Relaxed crystal structures

MgMn2GaGe2 (P4mm), relaxed in r2SCAN:
{"group": "P4mm", "cell": {"a": 4.042, "c": 6.232}, "sites": [["Mn", "2c", 0.5, 0, 0], ["Ge", "1a", 0, 0, 0.2522], ["Mg", "1a", 0, 0, 0.6706], ["Ga", "1b", 0.5, 0.5, 0.3168], ["Ge", "1b", 0.5, 0.5, 0.7371]]}

Y2Mn4GaGe3 (Amm2), relaxed in r2SCAN:
{"group": "Amm2", "cell": {"a": 5.791, "b": 5.79, "c": 10.796}, "sites": [["Y", "2a", 0, 0, 0], ["Y", "2b", 0.5, 0, 0.5006], ["Mn", "8f", 0.2491, 0.2506, 0.2498], ["Ge", "2a", 0, 0, 0.3852], ["Ga", "2a", 0, 0, 0.613], ["Ge", "2b", 0.5, 0, 0.8844], ["Ge", "2b", 0.5, 0, 0.1168]]}

LiMn2GaGe2 (P4mm), relaxed in r2SCAN:
{"group": "P4mm", "cell": {"a": 3.953, "c": 6.234}, "sites": [["Mn", "2c", 0.5, 0, 0], ["Ge", "1a", 0, 0, 0.2637], ["Li", "1a", 0, 0, 0.672], ["Ga", "1b", 0.5, 0.5, 0.3298], ["Ge", "1b", 0.5, 0.5, 0.7411]]}

Mn4Fe2GaGe (Amm2), relaxed in r2SCAN:
{"group": "Amm2", "cell": {"a": 4.238, "b": 5.574, "c": 8.8}, "sites": [["Ga", "2a", 0, 0, 0.3333], ["Fe", "2a", 0, 0, 0.8541], ["Mn", "4d", 0, 0.2462, 0.5955], ["Ge", "2b", 0.5, 0, 0.6514], ["Fe", "2b", 0.5, 0, 0.1323], ["Mn", "4e", 0.5, 0.2474, 0.3903]]}

Mn2ZnGaGe2 (P4mm), relaxed in r2SCAN:
{"group": "P4mm", "cell": {"a": 4.037, "c": 5.882}, "sites": [["Mn", "2c", 0.5, 0, 0], ["Ge", "1a", 0, 0, 0.2777], ["Zn", "1a", 0, 0, 0.6968], ["Ga", "1b", 0.5, 0.5, 0.3022], ["Ge", "1b", 0.5, 0.5, 0.7246]]}
